Relaxed surfaces of InRbNa2P2O8 (P-3)

Miller indices refer to the conventional cell with roughly a = 5.3 Å, c = 7.7 Å. A slab's termination, or an adsorbate's site, needn't be the most stable one. Unless it was free, the lattice is the bulk crystal's, which may come from another functional.

A (0001) slab (4 In, 8 Na, 32 O, 8 P and 4 Rb atoms), relaxed in r2SCAN+rVV10:
56
Lattice="5.2276 0 0 0 9.0544 0 0 0 31.258" pbc="T T F"
Rb 0.027 0.079 8.073
O 2.608 1.314 8.534
O 0.541 6.33 8.738
Na 2.443 7.2 9.902
P 2.649 1.402 10.043
O 3.904 5.171 10.081
P 5.139 6.131 10.092
Na 5.186 3.23 10.188
O 4.126 1.246 10.522
O 1.762 0.255 10.614
O 2.122 2.766 10.588
O 4.586 7.49 10.592
O 0.947 5.565 11.098
In 2.687 4.514 11.742
In 0.024 9.04 11.852
O 4.407 3.443 12.475
O 3.195 6.194 13.048
O 1.184 7.718 13.086
O 3.529 8.722 13.126
O 0.629 1.505 13.214
O 1.506 3.83 13.399
P 0.217 2.964 13.509
P 2.635 7.545 13.6
Na 0.104 5.831 13.811
Na 2.854 1.702 14.058
O 4.893 3.075 14.914
O 2.62 7.52 15.118
Rb 5.197 8.844 15.509
Rb 2.645 4.738 15.749
O 5.221 6.062 16.14
O 2.949 1.452 16.344
Na 4.988 2.825 17.2
Na 2.51 7.75 17.447
P 2.397 1.563 17.749
P 5.207 6.036 17.658
O 1.108 0.697 17.859
O 1.985 3.022 18.044
O 4.313 4.859 18.132
O 1.43 5.864 18.172
O 4.646 7.388 18.21
O 3.434 1.084 18.783
In 2.59 4.542 19.406
In 5.154 0.013 19.516
O 1.667 8.016 20.16
O 0.852 4.272 20.644
O 0.491 1.761 20.67
O 3.715 3.281 20.736
O 3.256 6.092 20.666
Na 2.655 1.297 21.07
P 5.192 3.125 21.215
P 2.702 7.451 21.166
O 3.937 8.411 21.177
Na 0.171 6.382 21.356
O 2.073 7.251 22.52
O 0.006 3.213 22.724
Rb 2.587 4.448 23.185

A (01-11) slab (6 In, 12 Na, 48 O, 12 P and 6 Rb atoms), relaxed in r2SCAN+rVV10:
84
Lattice="9.2895 0 0 2.9418 10.0327 0 0 0 27.5997" pbc="T T F"
O 7.591 3.466 8.098
O 9.247 8.819 8.111
Rb 6.43 9.029 8.14
Na 6.269 1.134 8.278
Na 7.672 5.658 8.457
O 9.722 6.537 9.169
O 8.261 1.43 9.355
P 8.088 2.991 9.442
P 9.548 8.093 9.409
O 1.917 1.048 9.505
O 3.396 6.151 9.498
O 5.896 6.44 9.542
O 4.39 1.345 9.582
O 9.435 3.653 9.886
In 1.72 5.028 9.997
O 10.854 8.615 10.104
In 3.163 9.981 10.119
P 3.08 1.756 10.249
O 2.953 3.3 10.236
P 4.587 6.785 10.236
O 4.497 8.35 10.234
O 8.416 8.261 10.429
O 7.114 3.279 10.59
Na 5.015 3.959 11.028
Na 6.48 9.001 11.336
O 3.106 1.243 11.725
O 4.637 6.258 11.7
Rb 6.206 0.908 11.88
Rb 7.636 5.924 11.92
O 9.225 0.657 12.047
O 10.777 5.627 11.984
Na 8.902 2.933 12.189
Na 10.357 7.871 12.237
O 3.106 8.476 13.241
O 1.592 3.467 13.306
O 4.655 3.15 13.383
P 1.506 5.012 13.419
O 6.078 8.179 13.423
O 8.561 8.46 13.377
P 2.993 10.01 13.44
O 7.152 3.348 13.516
In 2.95 1.888 13.802
In 4.404 6.851 13.797
O 9.492 5.391 14.084
O 8.083 0.279 14.223
O 1.277 0.56 14.177
P 5.848 3.727 14.181
O 2.7 5.589 14.217
P 7.303 8.761 14.159
O 5.762 5.272 14.294
O 4.248 0.263 14.359
Na 6.287 0.868 15.363
Na 7.742 5.806 15.41
O 5.867 3.112 15.616
O 7.419 8.082 15.553
Rb 9.008 2.815 15.679
Rb 10.438 7.831 15.72
O 2.717 2.481 15.9
O 4.248 7.496 15.874
Na 3.816 9.77 16.263
Na 2.34 4.78 16.571
O 9.53 5.46 17.01
O 8.228 0.478 17.171
O 2.857 0.388 17.366
P 2.767 1.954 17.363
O 4.402 5.439 17.364
P 4.274 6.983 17.35
O 5.789 0.124 17.495
In 7.133 8.791 17.481
In 5.634 3.711 17.602
O 7.209 5.086 17.713
O 2.964 7.394 18.017
O 1.458 2.299 18.057
O 3.958 2.587 18.101
O 5.438 7.691 18.094
P 7.096 0.646 18.191
P 8.555 5.748 18.158
O 8.383 7.309 18.244
O 6.922 2.202 18.431
Na 8.972 3.081 19.143
Na 10.375 7.605 19.322
O 9.053 5.273 19.502
Rb 3.866 9.742 19.46
O 10.338 9.953 19.489

A (01-12) slab (4 In, 8 Na, 32 O, 8 P and 4 Rb atoms), relaxed in r2SCAN+rVV10 with the first 24 atoms held:
56
Lattice="5.2276 0 0 0 11.8722 0 0 0 27.7583" pbc="T T F"
O 0.929 4.564 11.686
P 0 5.755 12.033
Na 2.614 11.621 12.117
O 3.782 5.247 12.265
In 2.614 3.453 12.415
Rb 0 9.389 12.415
O 1.445 1.658 12.565
Na 2.614 7.157 12.713
P 0 1.15 12.797
O 4.299 2.341 13.144
O 0.517 6.474 13.305
O 2.614 10.187 13.806
O 0 0.171 13.952
O 2.097 3.884 14.453
O 3.542 8.017 14.614
Na 0 3.201 15.045
P 2.614 9.208 14.961
O 1.168 8.7 15.193
Rb 2.614 0.969 15.343
In 0 6.905 15.343
O 4.059 5.111 15.493
Na 0 10.61 15.642
P 2.614 4.603 15.725
O 1.685 5.794 16.072
O 2.143 3.295 8.278
O 3.996 1.531 8.632
O 2.209 8.475 8.676
P 2.739 2.266 9.197
Na 5.171 8.392 9.212
O 3.779 10.331 9.338
In 5.162 0.046 9.539
Rb 2.613 5.851 9.498
O 1.66 1.26 9.668
Na 0.215 3.266 9.739
P 2.541 9.476 9.768
O 1.292 10.392 10.036
O 3.281 3.019 10.465
O 0.02 6.718 10.846
O 2.852 8.793 11.098
O 4.688 0.422 11.539
O 3.153 9.936 16.22
O 4.989 1.565 16.66
O 2.593 3.64 16.912
O 4.56 7.339 17.294
O 1.321 11.839 17.722
P 0.073 0.882 17.991
Na 2.399 7.092 18.02
O 0.954 9.098 18.09
In 2.679 10.312 18.219
Rb 0.001 4.507 18.26
O 4.062 0.027 18.42
Na 2.67 1.966 18.546
P 5.102 8.092 18.561
O 0.404 1.883 19.083
O 3.845 8.827 19.126
O 0.471 7.063 19.481

A (01-11) slab (10 In, 20 Na, 80 O, 20 P and 10 Rb atoms), relaxed in r2SCAN+rVV10 with the first 54 atoms held:
140
Lattice="9.2895 0 0 2.9418 10.0327 0 0 0 35.3995" pbc="T T F"
O 1.23 0.607 14.123
O 2.701 5.623 14.123
O 4.287 0.249 14.247
O 8.037 0.367 14.173
P 5.885 3.722 14.195
O 5.757 5.266 14.247
O 9.508 5.384 14.173
P 7.356 8.739 14.195
Na 6.205 0.904 15.299
Na 7.676 5.921 15.299
O 5.989 3.153 15.633
O 7.46 8.169 15.633
Rb 9.057 2.792 15.75
Rb 10.528 7.808 15.75
O 2.836 2.431 15.867
O 4.307 7.447 15.867
Na 2.62 4.679 16.201
Na 4.091 9.696 16.201
O 8.607 0.2 17.326
O 3.068 0.318 17.252
P 2.941 1.862 17.304
O 10.078 5.216 17.326
O 4.539 5.334 17.252
P 4.411 6.878 17.304
O 7.595 4.977 17.376
O 9.066 9.993 17.376
In 5.884 3.723 17.7
In 7.354 8.739 17.7
O 4.172 2.468 18.023
O 5.643 7.485 18.023
P 7.356 0.567 18.095
O 7.228 2.111 18.147
O 1.689 2.229 18.073
P 8.826 5.583 18.095
O 8.699 7.127 18.147
O 3.16 7.245 18.073
Na 9.147 2.766 19.198
Na 10.618 7.782 19.198
O 8.931 5.014 19.533
O 10.402 10.031 19.533
Rb 2.71 4.653 19.65
Rb 4.181 9.669 19.65
O 5.778 4.292 19.767
O 7.249 9.308 19.767
Na 4.091 1.524 20.101
Na 5.562 6.541 20.101
O 2.259 2.061 21.226
O 6.01 2.179 21.152
P 5.882 3.723 21.204
O 3.73 7.078 21.226
O 7.48 7.196 21.152
P 7.353 8.739 21.204
O 9.066 1.822 21.276
O 10.537 6.838 21.276
O 7.56 3.474 8.062
O 9.199 8.823 8.105
Rb 6.397 9.042 8.14
Na 6.224 1.148 8.248
Na 7.618 5.661 8.426
O 9.654 6.544 9.179
O 8.222 1.429 9.307
P 8.055 2.992 9.405
P 9.495 8.104 9.409
O 1.879 1.071 9.48
O 4.353 1.376 9.537
O 3.336 6.178 9.492
O 5.844 6.446 9.501
O 9.408 3.64 9.848
In 1.67 5.034 9.981
O 10.812 8.617 10.091
In 3.124 9.986 10.07
P 3.048 1.777 10.216
O 2.921 3.322 10.229
P 4.546 6.798 10.209
O 4.464 8.364 10.219
O 8.367 8.293 10.431
O 7.083 3.277 10.554
Na 4.993 3.951 11.08
Na 6.429 9.007 11.376
O 3.088 1.255 11.689
O 4.609 6.275 11.675
Rb 6.181 0.897 11.853
Rb 7.624 5.915 11.89
O 9.186 0.634 11.999
O 10.64 5.605 11.972
Na 8.897 2.913 12.166
Na 10.369 7.872 12.229
O 1.591 3.473 13.314
O 3.072 8.497 13.29
P 0.002 0.008 13.418
O 4.675 3.115 13.433
P 1.47 5.014 13.411
O 8.611 8.373 13.435
O 7.164 3.366 13.469
O 6.129 8.128 13.466
In 2.956 1.868 13.763
In 4.42 6.865 13.766
In 7.34 0.561 21.636
In 8.818 5.596 21.633
O 7.109 4.333 21.934
O 6.074 9.095 21.93
P 1.004 2.421 21.982
O 4.627 4.088 21.964
P 2.478 7.447 21.988
O 8.563 9.346 21.966
O 10.166 3.964 22.11
O 11.647 8.988 22.085
Na 2.869 4.589 23.171
Na 4.341 9.548 23.233
O 1.111 1.794 23.4
O 2.598 6.856 23.427
Rb 4.116 1.531 23.546
Rb 5.614 6.546 23.51
O 7.208 1.174 23.71
O 8.629 6.186 23.725
Na 6.809 3.454 24.024
Na 8.245 8.51 24.32
O 6.155 9.185 24.845
O 4.87 4.168 24.969
P 7.248 0.652 25.184
O 8.774 4.097 25.181
P 8.692 5.664 25.19
O 10.317 9.139 25.171
In 0.825 2.475 25.329
O 2.426 3.844 25.309
In 2.278 7.427 25.418
O 3.83 8.821 25.551
O 5.943 1.052 25.863
O 8.417 1.357 25.92
O 7.394 6.016 25.898
O 9.902 6.283 25.908
P 3.743 4.357 25.991
P 5.183 9.47 25.995
O 2.074 1 26.093
O 3.584 5.917 26.22
Na 5.62 6.801 26.974
Na 4.072 1.281 27.151
Rb 6.841 3.419 27.259
O 4.039 3.638 27.294
O 5.678 8.988 27.337
